Relaxed structures: P21/c Bi2O3(10-1) on Pm-3m SrTiO3(100)

1 cell of Bi2O3(10-1) on 4 of SrTiO3(100), with [010] along [010]; the film is strained by +4.1% and −3.1% in the plane and −0.3% along its normal. The learned potential PET-MAD placed the film on the substrate, for up to three pairs of terminations. DFT then relaxed up to 6 Å on each side of the interface, with the rest of the substrate held and the rest of the film rigid, and the same atoms of each slab alone.

The interface (28 Bi, 102 O, 20 Sr and 20 Ti atoms), relaxed in r2SCAN+rVV10:
170
Lattice="7.804 0 0 0 7.804 0 0 0 51.2" pbc="T T F"
O 1.948 1.948 6.676
O 5.85 1.948 6.676
O 1.948 5.85 6.676
O 5.85 5.85 6.676
Sr 0.004 0.002 6.884
Sr 3.906 0.002 6.884
Sr 0.004 3.904 6.884
Sr 3.906 3.904 6.884
O 3.901 1.949 8.622
O 7.803 1.949 8.622
Ti 1.952 1.952 8.576
Ti 5.854 1.952 8.576
O 1.95 3.9 8.621
O 5.852 3.9 8.621
Ti 1.952 5.854 8.576
O 3.901 5.851 8.622
Ti 5.854 5.854 8.576
O 7.803 5.851 8.622
O 1.95 7.802 8.621
O 5.852 7.802 8.621
Sr 0.002 0.001 10.63
Sr 3.904 0.001 10.63
O 1.95 1.949 10.587
O 5.852 1.949 10.587
Sr 0.002 3.903 10.63
Sr 3.904 3.903 10.63
O 1.95 5.851 10.587
O 5.852 5.851 10.587
O 1.951 0 12.522
O 5.853 0 12.522
O 0 1.951 12.522
Ti 1.951 1.951 12.522
O 3.902 1.951 12.522
Ti 5.853 1.951 12.522
O 1.951 3.902 12.522
O 5.853 3.902 12.522
O 0 5.853 12.522
Ti 1.951 5.853 12.522
O 3.902 5.853 12.522
Ti 5.853 5.853 12.522
Sr 0 0 14.473
Sr 3.902 0 14.473
O 1.951 1.951 14.473
O 5.853 1.951 14.473
Sr 0 3.902 14.473
Sr 3.902 3.902 14.473
O 1.951 5.853 14.473
O 5.853 5.853 14.473
O 1.951 0 16.424
O 5.853 0 16.424
O 0 1.951 16.424
Ti 1.951 1.951 16.424
O 3.902 1.951 16.424
Ti 5.853 1.951 16.424
O 1.951 3.902 16.424
O 5.853 3.902 16.424
O 0 5.853 16.424
Ti 1.951 5.853 16.424
O 3.902 5.853 16.424
Ti 5.853 5.853 16.424
Sr 0 0 18.375
Sr 3.902 0 18.375
O 1.951 1.951 18.375
O 5.853 1.951 18.375
Sr 0 3.902 18.375
Sr 3.902 3.902 18.375
O 1.951 5.853 18.375
O 5.853 5.853 18.375
O 2.042 0.013 20.307
Ti 1.976 1.949 20.265
O 7.798 1.853 20.338
O 3.89 2.05 20.325
O 1.847 3.887 20.334
O 5.951 3.9 20.284
O 3.906 5.758 20.341
Ti 5.877 5.848 20.294
O 7.787 5.954 20.294
O 5.756 -0.001 20.38
Ti 5.877 1.967 20.355
Ti 1.969 5.848 20.382
Sr 3.909 0 22.245
O 1.928 1.914 22.267
O 5.82 2.051 22.312
Sr 0.049 3.905 22.277
Sr 3.919 3.931 22.328
O 5.887 5.742 22.274
O 1.883 5.873 22.254
Sr 0.068 7.768 22.286
O 5.915 0.013 24.114
Ti 1.97 1.894 24.076
Ti 5.997 5.888 24.141
O 3.838 6.12 24.065
O 3.819 1.839 24.237
O 7.776 2.096 24.18
O 2.059 3.903 24.217
O 7.797 5.749 24.224
O 1.817 0.067 24.328
Ti 5.991 1.891 24.27
O 5.61 3.919 24.361
Ti 1.931 5.736 24.442
Bi 3.904 7.471 25.939
O 5.45 5.942 26.013
O 5.545 1.927 26.237
Bi 4.467 3.884 26.217
O 2.381 5.89 26.241
O 7.741 0.636 27.798
Bi 6.912 6.023 27.847
O 5.692 4.225 27.952
O 5.171 7.402 28.184
Bi 1.83 1.314 28.447
Bi 5.975 1.595 28.378
O 1.047 3.64 28.483
Bi 2.75 4.727 29.031
O 2.059 7.051 29.322
O 3.617 2.672 29.473
O 6.965 5.987 30.093
O 1.016 1.589 30.402
Bi 7.675 3.581 30.545
O 1.696 4.766 30.952
Bi 5.001 6.597 31.023
O 5.59 1.046 31.093
Bi 1.065 7.111 31.162
Bi 3.865 2.234 31.595
O 4.909 4.275 31.829
O 3.032 7.671 32.068
O 7.68 3.358 32.765
O 5.801 6.76 33.01
Bi 6.835 0.986 33.235
O 5.113 2.147 33.707
Bi 1.836 3.996 33.709
Bi 5.718 4.393 33.801
O 1.23 6.189 33.801
Bi 2.928 7.426 34.27
O 1.877 1.577 34.508
O 3.781 4.983 34.746
O 6.929 0.697 35.452
O 1.03 4.099 35.695
Bi 7.777 6.052 35.925
Bi 4.99 1.254 36.407
O 1.67 7.289 36.392
Bi 1.062 1.681 36.485
O 5.594 3.529 36.492
Bi 3.865 4.679 36.956
O 4.909 6.719 37.191
O 3.032 2.312 37.429
O 7.68 5.803 38.126
O 5.801 1.4 38.371
Bi 6.835 3.43 38.597
O 1.26 0.818 39.137
O 5.136 4.62 39.087
Bi 1.84 6.425 39.061
Bi 5.726 6.831 39.157
Bi 2.949 2.04 39.638
O 1.865 4.007 39.793
O 3.763 7.345 40.189
O 6.979 3.078 40.782
O 0.998 6.482 41.033
Bi 7.789 0.851 41.247
O 1.735 1.941 41.68
Bi 4.983 3.662 41.799
Bi 1.193 4.221 41.788
O 5.641 6.116 41.986
Bi 3.673 7.082 42.362
O 3.139 4.914 42.468
O 4.846 1.502 42.578
O 7.495 0.523 43.449
O 6.012 3.868 43.644
Bi 6.699 6.009 43.804
Bi 5.853 1.451 44.377
O 5.112 7.156 44.519

The strained slab of P21/c Bi2O3(10-1) alone (28 Bi and 42 O atoms), relaxed in r2SCAN+rVV10:
70
Lattice="7.804 0 0 0 7.804 0 0 0 32" pbc="T T F"
O 5.616 6.311 6.616
Bi 4.878 4.197 6.72
Bi 4.022 7.451 7.32
O 4.725 1.775 7.46
O 3.232 5.099 7.647
O 5.883 4.143 8.514
O 7.578 0.737 8.64
Bi 7.051 6.362 8.743
O 5.077 7.341 9.134
Bi 1.713 1.444 9.31
Bi 5.74 1.976 9.312
O 1.171 3.719 9.42
Bi 2.929 4.797 9.845
O 1.922 6.978 10.062
O 3.735 2.565 10.315
O 6.942 6.112 10.908
O 1.051 1.667 11.301
Bi 7.758 3.618 11.465
Bi 4.987 6.625 11.944
O 5.581 1.041 12.018
O 1.649 4.841 11.966
Bi 1.076 7.026 12.031
Bi 3.869 2.223 12.495
O 4.913 4.263 12.729
O 3.035 7.659 12.968
O 7.684 3.346 13.665
O 5.805 6.748 13.91
Bi 6.839 0.974 14.136
O 5.117 2.135 14.607
Bi 1.84 3.985 14.609
Bi 5.722 4.381 14.701
O 1.234 6.177 14.701
Bi 2.932 7.414 15.17
O 1.881 1.565 15.408
O 3.784 4.971 15.646
O 6.933 0.685 16.352
O 1.033 4.088 16.595
Bi 7.781 6.04 16.825
Bi 4.994 1.243 17.306
O 1.673 7.278 17.292
Bi 1.066 1.669 17.385
O 5.597 3.517 17.392
Bi 3.869 4.667 17.856
O 4.913 6.708 18.091
O 3.035 2.3 18.329
O 7.684 5.791 19.026
O 5.805 1.389 19.271
Bi 6.839 3.419 19.497
O 1.264 0.806 20.037
O 5.14 4.609 19.987
Bi 1.843 6.413 19.961
Bi 5.729 6.819 20.058
Bi 2.953 2.029 20.538
O 1.869 3.996 20.693
O 3.767 7.333 21.089
O 6.982 3.066 21.682
O 1.001 6.47 21.933
Bi 7.793 0.84 22.147
O 1.739 1.929 22.58
Bi 4.986 3.65 22.699
Bi 1.197 4.209 22.688
O 5.644 6.104 22.886
Bi 3.677 7.07 23.262
O 3.142 4.902 23.368
O 4.85 1.491 23.478
O 7.499 0.511 24.349
O 6.015 3.856 24.544
Bi 6.702 5.998 24.704
Bi 5.856 1.439 25.277
O 5.115 7.144 25.419

The interface (28 Bi, 102 O, 20 Sr and 20 Ti atoms), relaxed in r2SCAN+rVV10:
170
Lattice="7.804 0 0 0 7.804 0 0 0 51.2" pbc="T T F"
O 1.989 0.035 6.514
O 5.891 0.035 6.514
O 0.046 1.979 6.52
O 3.948 1.979 6.52
O 1.989 3.937 6.514
O 5.891 3.937 6.514
O 0.046 5.881 6.52
O 3.948 5.881 6.52
Ti 1.89 1.905 6.608
Ti 5.792 1.905 6.608
Ti 1.89 5.806 6.608
Ti 5.792 5.806 6.608
Sr 3.867 3.886 8.348
Sr 7.769 3.886 8.348
Sr 3.867 7.787 8.348
Sr 7.769 7.787 8.348
O 1.97 1.957 8.448
O 5.872 1.957 8.448
O 1.97 5.859 8.448
O 5.872 5.859 8.448
O 1.979 0.001 10.399
O 5.881 0.001 10.399
Ti 1.908 1.948 10.416
Ti 5.81 1.948 10.416
O 0.022 1.952 10.399
O 3.924 1.952 10.399
O 1.979 3.902 10.399
O 5.881 3.902 10.399
Ti 1.908 5.85 10.416
Ti 5.81 5.85 10.416
O 0.022 5.854 10.399
O 3.924 5.854 10.399
Sr 0 0 12.338
Sr 3.902 0 12.338
O 1.951 1.951 12.338
O 5.853 1.951 12.338
Sr 0 3.902 12.338
Sr 3.902 3.902 12.338
O 1.951 5.853 12.338
O 5.853 5.853 12.338
O 1.951 0 14.289
O 5.853 0 14.289
O 0 1.951 14.289
Ti 1.951 1.951 14.289
O 3.902 1.951 14.289
Ti 5.853 1.951 14.289
O 1.951 3.902 14.289
O 5.853 3.902 14.289
O 0 5.853 14.289
Ti 1.951 5.853 14.289
O 3.902 5.853 14.289
Ti 5.853 5.853 14.289
Sr 0 0 16.24
Sr 3.902 0 16.24
O 1.951 1.951 16.24
O 5.853 1.951 16.24
Sr 0 3.902 16.24
Sr 3.902 3.902 16.24
O 1.951 5.853 16.24
O 5.853 5.853 16.24
O 1.951 0 18.191
O 5.853 0 18.191
O 0 1.951 18.191
Ti 1.951 1.951 18.191
O 3.902 1.951 18.191
Ti 5.853 1.951 18.191
O 1.951 3.902 18.191
O 5.853 3.902 18.191
O 0 5.853 18.191
Ti 1.951 5.853 18.191
O 3.902 5.853 18.191
Ti 5.853 5.853 18.191
Sr 3.929 0.003 20.119
Sr 7.787 0.017 20.097
O 1.957 1.975 20.141
O 5.825 1.951 20.116
Sr 3.934 3.891 20.089
Sr 7.789 3.88 20.119
O 5.831 5.859 20.119
O 1.975 5.834 20.164
O 7.797 1.91 22.035
O 0.02 5.922 22.042
O 5.818 0.004 22.068
Ti 1.973 1.935 22.123
Ti 5.871 1.931 22.139
O 3.889 1.987 22.117
O 5.913 3.91 22.054
Ti 1.948 5.848 22.077
Ti 5.91 5.856 22.136
O 1.997 7.8 22.096
O 1.911 3.925 22.179
O 3.888 5.844 22.151
Sr 4.042 3.973 23.772
Sr 7.793 0.02 23.871
O 1.805 1.895 24.029
O 5.879 1.955 24.012
Sr 7.782 3.779 23.992
O 5.925 5.866 24
Sr 3.939 7.712 23.969
O 1.825 5.963 24.179
O 3.467 4.54 26.055
Bi 2.786 2.26 26.267
Bi 1.794 5.717 26.446
O 2.681 7.715 26.598
O 0.91 3.067 26.671
O 5.322 6.737 27.927
Bi 4.745 4.432 28.118
O 3.361 2.629 28.288
O 2.88 5.639 28.489
O 6.653 1.924 28.645
Bi 7.261 7.396 28.576
Bi 3.529 7.723 28.739
Bi 0.663 2.939 29.017
O 7.485 5.25 29.357
O 1.406 0.78 29.578
O 4.695 4.329 30.3
O 6.558 7.676 30.552
Bi 5.502 1.844 30.706
O 7.229 3.04 31.184
Bi 2.701 4.775 31.212
O 3.309 7.072 31.208
Bi 6.634 5.243 31.308
Bi 1.607 0.449 31.758
O 2.652 2.489 31.993
O 0.774 5.885 32.232
O 5.423 1.573 32.928
O 3.544 4.974 33.174
Bi 4.578 7.004 33.399
O 2.856 0.362 33.871
Bi 7.383 2.211 33.873
Bi 3.461 2.608 33.965
O 6.777 4.403 33.965
Bi 0.671 5.64 34.434
O 7.423 7.595 34.672
O 1.523 3.197 34.91
O 4.671 6.715 35.616
O 6.576 2.314 35.859
Bi 5.52 4.266 36.089
O 7.216 5.504 36.556
Bi 2.733 7.273 36.57
Bi 6.609 7.699 36.649
O 3.336 1.743 36.656
Bi 1.607 2.894 37.12
O 2.652 4.934 37.354
O 0.774 0.526 37.593
O 5.423 4.017 38.29
O 3.544 7.419 38.535
Bi 4.578 1.645 38.761
Bi 7.386 4.639 39.225
O 2.879 2.835 39.251
Bi 3.469 5.045 39.321
O 6.807 6.837 39.301
Bi 0.692 0.255 39.802
O 7.412 2.222 39.957
O 1.506 5.559 40.353
O 4.721 1.293 40.946
O 6.544 4.697 41.197
Bi 5.532 6.87 41.411
O 7.282 0.156 41.844
Bi 2.725 1.876 41.963
Bi 6.74 2.436 41.952
O 3.383 4.33 42.15
Bi 1.416 5.297 42.526
O 0.881 3.128 42.632
O 2.589 7.521 42.742
O 5.238 6.542 43.613
O 3.754 2.083 43.808
Bi 4.441 4.224 43.967
Bi 3.595 7.469 44.541
O 2.854 5.371 44.683
